Relaxed structures: Pnma CaSnO3(001) on P-4m2 AlGaAs2(100) [zincblende (110)]

1 cell of CaSnO3(001) on 2 of AlGaAs2(100), with [100] along [001]; the film is strained by +1.4% and −0.2% in the plane and −0.4% along its normal. The learned potential PET-MAD placed the film on the substrate, for up to three pairs of terminations. DFT then relaxed up to 6 Å on each side of the interface, with the rest of the substrate held and the rest of the film rigid, and the same atoms of each slab alone.

The interface (12 Al, 24 As, 14 Ca, 12 Ga, 42 O and 14 Sn atoms), relaxed in r2SCAN+rVV10:
118
Lattice="0 5.6719 0 -7.9918 0 0 0 0 56" pbc="T T F"
As -5.997 4.082 7.09
As -2.001 4.082 7.09
Ga -3.999 5.254 7.782
Ga -0.003 5.254 7.782
Al -5.994 2.846 9.222
Al -1.998 2.846 9.222
As -3.998 1.431 9.339
As -0.002 1.431 9.339
As -5.991 4.216 11.294
As -1.995 4.216 11.294
Ga -7.988 5.653 11.337
Ga -3.992 5.653 11.337
As -3.996 1.421 13.316
As 0 1.421 13.316
Al -5.994 2.836 13.316
Al -1.998 2.836 13.316
Ga -3.996 0 15.313
Ga 0 0 15.313
As -5.994 4.251 15.313
As -1.998 4.251 15.313
As -3.996 1.421 17.311
As 0 1.421 17.311
Al -5.994 2.836 17.311
Al -1.998 2.836 17.311
Ga -3.996 0 19.309
Ga 0 0 19.309
As -5.994 4.251 19.309
As -1.998 4.251 19.309
As -3.996 1.421 21.307
As 0 1.421 21.307
Al -5.994 2.836 21.307
Al -1.998 2.836 21.307
Ga -3.996 0 23.305
Ga 0 0 23.305
As -5.994 4.251 23.305
As -1.998 4.251 23.305
As -3.973 1.425 25.297
As -0.022 1.425 25.297
Al -5.994 2.793 25.279
Al -1.998 2.865 25.328
As -5.994 4.25 27.216
Ga -7.963 5.62 27.248
Ga -4.024 5.62 27.248
As -1.998 4.268 27.367
As -7.847 1.451 29.165
As -4.14 1.451 29.165
Al -1.997 2.598 29.167
Al -5.993 3.351 29.449
O -7.317 4.073 30.511
O -4.669 4.073 30.511
O -1.997 3.048 30.955
Ca -1.998 5.36 31.172
Ca -5.993 5.608 31.527
Sn -7.948 2.525 31.646
Sn -4.039 2.525 31.646
O -5.994 2.132 32.246
O -3.498 0.754 32.602
O -0.498 0.755 32.602
O -3.613 3.546 33.324
O -0.381 3.546 33.324
O -5.994 5.089 33.761
Ca -1.998 2.161 34.274
Sn -3.974 5.304 34.299
Sn -0.021 5.304 34.298
Ca -5.993 2.795 34.462
O -1.997 5.522 34.894
O -7.57 1.322 35.392
O -4.417 1.323 35.391
O -7.561 4.172 35.977
O -4.428 4.171 35.976
O -1.997 2.684 36.501
Ca -5.995 5.606 36.977
Sn -7.991 2.472 37.056
Sn -3.995 2.472 37.056
Ca -1.992 5.009 37.137
O -5.993 2.259 37.611
O -3.565 0.772 38.136
O -0.432 0.774 38.137
O -3.564 3.608 38.721
O -0.428 3.607 38.723
O -5.993 5.099 39.246
Ca -1.993 2.172 39.723
Sn -7.991 5.308 39.802
Sn -3.995 5.307 39.801
Ca -5.995 2.77 39.88
O -1.997 5.517 40.358
O -7.562 1.337 40.88
O -4.424 1.336 40.88
O -7.561 4.172 41.468
O -4.428 4.171 41.466
O -1.997 2.684 41.991
Sn -7.991 2.472 42.547
Sn -3.995 2.472 42.547
Ca -5.995 5.606 42.468
Ca -1.992 5.009 42.627
O -5.993 2.259 43.102
O -3.565 0.772 43.626
O -0.432 0.774 43.628
O -3.553 3.647 44.199
O -0.443 3.648 44.199
O -5.994 5.1 44.76
Ca -1.998 2.208 45.218
Ca -5.991 2.81 45.305
Sn -7.989 5.323 45.319
Sn -3.996 5.323 45.317
O -1.997 5.579 45.893
O -7.643 1.472 46.18
O -4.342 1.469 46.182
O -7.636 4.168 47.014
O -4.351 4.166 47.011
O -1.997 2.833 47.877
Sn -7.914 2.336 47.974
Sn -4.069 2.336 47.974
Ca -1.994 5.229 48.168
Ca -5.992 5.2 48.431
O -5.992 2.792 48.665
O -3.908 0.626 48.919
O -0.08 0.628 48.92

The strained slab of Pnma CaSnO3(001) alone (14 Ca, 42 O and 14 Sn atoms), relaxed in r2SCAN+rVV10:
70
Lattice="0 5.6719 0 -7.9918 0 0 0 0 32" pbc="T T F"
O -7.904 4.31 6.889
O -4.079 4.307 6.887
O -1.996 2.167 7.159
Ca -1.996 5.412 7.379
Ca -5.99 5.386 7.633
Sn -3.919 2.609 7.838
Sn -0.074 2.61 7.838
O -5.993 2.121 7.954
O -3.639 0.782 8.795
O -0.359 0.785 8.798
O -3.643 3.481 9.622
O -0.352 3.482 9.623
O -5.994 5.039 9.911
Ca -1.996 2.128 10.493
Sn -3.995 5.295 10.489
Sn 0 5.296 10.488
Ca -5.993 2.736 10.581
O -1.998 5.523 11.043
O -7.547 1.3 11.601
O -4.44 1.3 11.6
O -7.562 4.173 12.176
O -4.429 4.172 12.175
O -1.997 2.685 12.7
Ca -5.995 5.607 13.177
Sn -3.996 2.473 13.255
Sn 0.001 2.473 13.256
Ca -1.993 5.01 13.336
O -5.993 2.26 13.811
O -3.565 0.773 14.335
O -0.432 0.774 14.337
O -3.565 3.609 14.92
O -0.429 3.608 14.922
O -5.993 5.1 15.446
Ca -1.993 2.173 15.922
Sn -3.996 5.308 16.001
Sn 0.001 5.308 16.002
Ca -5.995 2.771 16.079
O -1.997 5.518 16.557
O -7.562 1.337 17.08
O -4.425 1.337 17.079
O -7.562 4.173 17.667
O -4.429 4.172 17.666
O -1.997 2.685 18.19
Sn -3.996 2.473 18.746
Sn 0.001 2.473 18.746
Ca -5.995 5.607 18.667
Ca -1.993 5.01 18.826
O -5.993 2.26 19.301
O -3.565 0.773 19.826
O -0.432 0.774 19.827
O -3.553 3.647 20.398
O -0.443 3.649 20.398
O -5.994 5.1 20.96
Ca -1.998 2.209 21.417
Ca -5.991 2.811 21.505
Sn -7.99 5.324 21.518
Sn -3.996 5.323 21.516
O -1.997 5.58 22.092
O -7.644 1.472 22.38
O -4.342 1.47 22.381
O -7.636 4.169 23.213
O -4.351 4.167 23.21
O -1.998 2.834 24.076
Sn -7.914 2.337 24.173
Sn -4.07 2.336 24.174
Ca -1.994 5.23 24.367
Ca -5.992 5.201 24.631
O -5.992 2.793 24.865
O -3.909 0.627 25.119
O -0.081 0.628 25.12

The interface (12 Al, 24 As, 14 Ca, 12 Ga, 42 O and 14 Sn atoms), relaxed in r2SCAN+rVV10:
118
Lattice="0 5.6719 0 -7.9918 0 0 0 0 56" pbc="T T F"
As -4.005 1.241 6.848
As -0.009 1.241 6.848
Al -6.002 2.427 7.505
Al -2.006 2.427 7.505
Ga -3.996 0.022 8.995
Ga 0 0.022 8.995
As -5.995 4.26 9.087
As -1.999 4.26 9.087
As -3.999 1.405 11.062
As -0.003 1.405 11.062
Al -5.996 2.828 11.087
Al -2 2.828 11.087
Ga -3.996 0 13.072
Ga 0 0 13.072
As -5.994 4.251 13.072
As -1.998 4.251 13.072
As -3.996 1.421 15.07
As 0 1.421 15.07
Al -5.994 2.836 15.07
Al -1.998 2.836 15.07
Ga -3.996 0 17.069
Ga 0 0 17.069
As -5.994 4.251 17.069
As -1.998 4.251 17.069
As -3.996 1.421 19.066
As 0 1.421 19.066
Al -5.994 2.836 19.066
Al -1.998 2.836 19.066
Ga -3.996 0 21.064
Ga 0 0 21.064
As -5.994 4.251 21.064
As -1.998 4.251 21.064
As -3.996 1.421 23.062
As 0 1.421 23.062
Al -5.994 2.836 23.062
Al -1.998 2.836 23.062
As -1.999 4.247 25.064
As -5.995 4.256 25.064
Ga -3.992 5.67 25.055
Ga -0.006 5.67 25.055
As -3.991 1.443 27.042
As -0.007 1.443 27.043
Al -5.995 2.844 27.07
Al -1.999 2.881 27.103
Ga -7.934 5.601 28.934
Ga -4.061 5.601 28.933
As -5.997 4.105 29.147
As -2.001 4.2 29.16
O -7.822 0.899 30.633
O -4.185 0.9 30.631
Ca -2.01 2.003 31.319
Ca -6.005 2.274 31.605
Sn -4.01 5.07 31.967
Sn -0.012 5.07 31.968
O -2.01 5.413 31.988
O -6.007 4.778 32.34
O -3.697 3.158 32.602
O -0.324 3.158 32.602
O -3.874 0.399 33.701
O -0.148 0.398 33.703
O -6.007 2.109 33.948
Sn -7.989 2.273 34.489
Sn -4.025 2.273 34.49
Ca -2.012 4.9 34.484
Ca -6.006 5.443 34.672
O -2.01 2.504 34.972
O -7.597 3.952 35.618
O -4.415 3.953 35.616
O -7.574 1.173 36.197
O -4.441 1.171 36.196
O -2.01 5.356 36.721
Ca -6.008 2.606 37.198
Sn -4.008 5.144 37.276
Sn -0.012 5.144 37.276
Ca -2.006 2.009 37.357
O -6.006 4.931 37.832
O -3.578 3.444 38.356
O -0.445 3.446 38.357
O -3.577 0.608 38.941
O -0.442 0.608 38.943
O -6.006 2.1 39.467
Ca -2.006 4.844 39.943
Sn -4.008 2.307 40.022
Sn -0.012 2.308 40.022
Ca -6.008 5.442 40.1
O -2.01 2.518 40.578
O -7.575 4.009 41.101
O -4.438 4.008 41.1
O -7.574 1.173 41.688
O -4.441 1.171 41.686
O -2.01 5.356 42.211
Ca -6.008 2.606 42.688
Ca -2.006 2.009 42.847
Sn -4.008 5.144 42.767
Sn -0.012 5.144 42.767
O -6.006 4.931 43.322
O -3.578 3.444 43.846
O -0.445 3.446 43.848
O -3.566 0.647 44.419
O -0.456 0.648 44.419
O -6.007 2.1 44.98
Ca -2.011 4.88 45.438
Sn -4.009 2.323 45.537
Sn -0.011 2.323 45.539
Ca -6.004 5.482 45.526
O -2.01 2.58 46.113
O -7.656 4.144 46.4
O -4.355 4.141 46.402
O -7.649 1.168 47.234
O -4.364 1.166 47.231
O -2.01 5.505 48.097
Sn -7.927 5.008 48.194
Sn -4.082 5.008 48.194
Ca -2.007 2.229 48.388
Ca -6.005 2.2 48.651
O -6.005 5.464 48.885
O -3.921 3.298 49.139
O -0.093 3.3 49.141
